Relaxed crystal structures

AgHf2(PO4)3 (R-3c), relaxed in r2SCAN:
{"group": "R-3c", "cell": {"a": 8.83, "c": 22.731}, "sites": [["Ag", "6b", 0, 0, 0], ["Hf", "12c", 0, 0, 0.1451], ["P", "18e", 0.2895, 0, 0.25], ["O", "36f", 0.0177, 0.2, 0.195], ["O", "36f", 0.0247, 0.195, 0.9121]]}

Rb2HfTe3O12 (R-3m), relaxed in r2SCAN:
{"group": "R-3m", "cell": {"a": 7.226, "c": 18.056}, "sites": [["Rb", "6c", 0, 0, 0.3735], ["Hf", "3a", 0, 0, 0], ["Te", "9d", 0.5, 0, 0.5], ["O", "18h", 0.1314, 0.8686, 0.1882], ["O", "18h", 0.1344, 0.8656, 0.9345]]}

Cs2HfTe3O12 (R-3m), relaxed in r2SCAN:
{"group": "R-3m", "cell": {"a": 7.255, "c": 18.166}, "sites": [["Cs", "6c", 0, 0, 0.3737], ["Hf", "3a", 0, 0, 0], ["Te", "9d", 0.5, 0, 0.5], ["O", "18h", 0.1304, 0.8696, 0.1882], ["O", "18h", 0.1331, 0.8669, 0.9337]]}
